Relaxed structures from a DFT study of Pd on Mo's site in Mo (Im-3m)

They can include metastable forms and reference structures, such as a clean host or a free molecule. Learned potentials proposed many of the starting structures, and made any amorphous part.

A periodic cell (Mo215Pd), relaxed in r2SCAN:
216
Lattice="-9.4532 9.4532 9.4532 9.4532 -9.4532 9.4532 9.4532 9.4532 -9.4532" pbc="T T T"
Mo 7.848 7.848 -7.848
Mo 6.295 6.295 -6.295
Mo 9.453 6.301 -6.301
Mo 6.301 9.453 -6.301
Mo 4.727 4.727 -4.727
Mo 7.879 4.729 -4.729
Mo 11.027 4.729 -4.729
Mo 4.729 7.879 -4.729
Mo 7.879 7.879 -4.723
Mo 4.729 11.027 -4.729
Mo 3.159 3.159 -3.159
Mo 6.302 3.15 -3.15
Mo 12.604 3.15 -3.15
Mo 3.15 6.302 -3.15
Mo 6.303 6.303 -3.151
Mo 9.453 6.302 -3.15
Mo 6.302 9.453 -3.15
Mo 3.15 12.604 -3.15
Mo 9.453 3.149 -3.149
Mo 3.149 9.453 -3.149
Mo 1.605 1.605 -1.605
Mo 4.73 1.574 -1.574
Mo 7.878 1.575 -1.575
Mo 11.028 1.575 -1.575
Mo 14.177 1.574 -1.574
Mo 1.574 4.73 -1.574
Mo 4.724 4.724 -1.574
Mo 7.877 4.727 -1.576
Mo 11.029 4.727 -1.576
Mo 1.575 7.878 -1.575
Mo 4.727 7.877 -1.576
Mo 7.879 7.879 -1.575
Mo 1.575 11.028 -1.575
Mo 4.727 11.029 -1.576
Mo 1.574 14.177 -1.574
Pd 0 0 0
Mo 3.097 0 0
Mo 6.285 0 0
Mo 9.453 0 0
Mo 12.621 0 0
Mo 15.809 0 0
Mo 0 3.097 0
Mo 3.152 3.152 0
Mo 6.303 3.151 0
Mo 9.453 3.151 0
Mo 12.604 3.151 0
Mo 0 6.285 0
Mo 3.151 6.303 0
Mo 6.304 6.304 0
Mo 9.453 6.302 0
Mo 0 9.453 0
Mo 3.151 9.453 0
Mo 6.302 9.453 0
Mo 0 12.621 0
Mo 3.151 12.604 0
Mo 0 15.809 0
Mo 1.605 -1.605 1.605
Mo 4.73 -1.574 1.574
Mo 7.878 -1.575 1.575
Mo 11.028 -1.575 1.575
Mo 14.177 -1.574 1.574
Mo -1.605 1.605 1.605
Mo 1.605 1.605 1.605
Mo 4.73 1.574 1.574
Mo 7.878 1.575 1.575
Mo 11.028 1.575 1.575
Mo 14.177 1.574 1.574
Mo -1.574 4.73 1.574
Mo 1.574 4.73 1.574
Mo 4.724 4.724 1.574
Mo 7.877 4.727 1.576
Mo 11.029 4.727 1.576
Mo -1.575 7.878 1.575
Mo 1.575 7.878 1.575
Mo 4.727 7.877 1.576
Mo 7.879 7.879 1.575
Mo -1.575 11.028 1.575
Mo 1.575 11.028 1.575
Mo 4.727 11.029 1.576
Mo -1.574 14.177 1.574
Mo 1.574 14.177 1.574
Mo 9.453 -3.149 3.149
Mo 0 0 3.097
Mo 9.453 3.149 3.149
Mo -3.149 9.453 3.149
Mo 3.149 9.453 3.149
Mo 3.159 -3.159 3.159
Mo 6.302 -3.15 3.15
Mo 12.604 -3.15 3.15
Mo 3.152 0 3.152
Mo 6.303 0 3.151
Mo 9.453 0 3.151
Mo 12.604 0 3.151
Mo -3.159 3.159 3.159
Mo 0 3.152 3.152
Mo 3.159 3.159 3.159
Mo 6.302 3.15 3.15
Mo 12.604 3.15 3.15
Mo -3.15 6.302 3.15
Mo 0 6.303 3.151
Mo 3.15 6.302 3.15
Mo 6.303 6.303 3.151
Mo 9.453 6.302 3.15
Mo 0 9.453 3.151
Mo 6.302 9.453 3.15
Mo -3.15 12.604 3.15
Mo 0 12.604 3.151
Mo 3.15 12.604 3.15
Mo 4.727 -4.727 4.727
Mo 7.879 -4.729 4.729
Mo 11.027 -4.729 4.729
Mo 1.574 -1.574 4.73
Mo 4.724 -1.574 4.724
Mo 7.877 -1.576 4.727
Mo 11.029 -1.576 4.727
Mo -1.574 1.574 4.73
Mo 1.574 1.574 4.73
Mo 4.724 1.574 4.724
Mo 7.877 1.576 4.727
Mo 11.029 1.576 4.727
Mo -4.727 4.727 4.727
Mo -1.574 4.724 4.724
Mo 1.574 4.724 4.724
Mo 4.727 4.727 4.727
Mo 7.879 4.729 4.729
Mo 11.027 4.729 4.729
Mo -4.729 7.879 4.729
Mo -1.576 7.877 4.727
Mo 1.576 7.877 4.727
Mo 4.729 7.879 4.729
Mo 7.879 7.879 4.723
Mo -4.729 11.027 4.729
Mo -1.576 11.029 4.727
Mo 1.576 11.029 4.727
Mo 4.729 11.027 4.729
Mo 6.295 -6.295 6.295
Mo 9.453 -6.301 6.301
Mo 3.15 -3.15 6.302
Mo 6.303 -3.151 6.303
Mo 9.453 -3.15 6.302
Mo 0 0 6.285
Mo 3.151 0 6.303
Mo 6.304 0 6.304
Mo 9.453 0 6.302
Mo -3.15 3.15 6.302
Mo 0 3.151 6.303
Mo 3.15 3.15 6.302
Mo 6.303 3.151 6.303
Mo 9.453 3.15 6.302
Mo -6.295 6.295 6.295
Mo -3.151 6.303 6.303
Mo 0 6.304 6.304
Mo 3.151 6.303 6.303
Mo 6.295 6.295 6.295
Mo 9.453 6.301 6.301
Mo -6.301 9.453 6.301
Mo -3.15 9.453 6.302
Mo 0 9.453 6.302
Mo 3.15 9.453 6.302
Mo 6.301 9.453 6.301
Mo 7.848 -7.848 7.848
Mo -7.848 7.848 7.848
Mo 7.848 7.848 7.848
Mo 4.729 -4.729 7.879
Mo 7.879 -4.723 7.879
Mo 1.575 -1.575 7.878
Mo 4.727 -1.576 7.877
Mo 7.879 -1.575 7.879
Mo -1.575 1.575 7.878
Mo 1.575 1.575 7.878
Mo 4.727 1.576 7.877
Mo 7.879 1.575 7.879
Mo -4.729 4.729 7.879
Mo -1.576 4.727 7.877
Mo 1.576 4.727 7.877
Mo 4.729 4.729 7.879
Mo 7.879 4.723 7.879
Mo -4.723 7.879 7.879
Mo -1.575 7.879 7.879
Mo 1.575 7.879 7.879
Mo 4.723 7.879 7.879
Mo 6.301 -6.301 9.453
Mo 6.302 -3.15 9.453
Mo 3.149 -3.149 9.453
Mo 0 0 9.453
Mo 3.151 0 9.453
Mo 6.302 0 9.453
Mo -3.149 3.149 9.453
Mo 3.149 3.149 9.453
Mo 0 3.151 9.453
Mo 6.302 3.15 9.453
Mo -6.301 6.301 9.453
Mo -3.15 6.302 9.453
Mo 0 6.302 9.453
Mo 3.15 6.302 9.453
Mo 6.301 6.301 9.453
Mo 4.729 -4.729 11.027
Mo 1.575 -1.575 11.028
Mo 4.727 -1.576 11.029
Mo -1.575 1.575 11.028
Mo 1.575 1.575 11.028
Mo 4.727 1.576 11.029
Mo -4.729 4.729 11.027
Mo -1.576 4.727 11.029
Mo 1.576 4.727 11.029
Mo 4.729 4.729 11.027
Mo 3.15 -3.15 12.604
Mo 0 0 12.621
Mo 3.151 0 12.604
Mo -3.15 3.15 12.604
Mo 0 3.151 12.604
Mo 3.15 3.15 12.604
Mo 1.574 -1.574 14.177
Mo -1.574 1.574 14.177
Mo 1.574 1.574 14.177
Mo 0 0 15.809
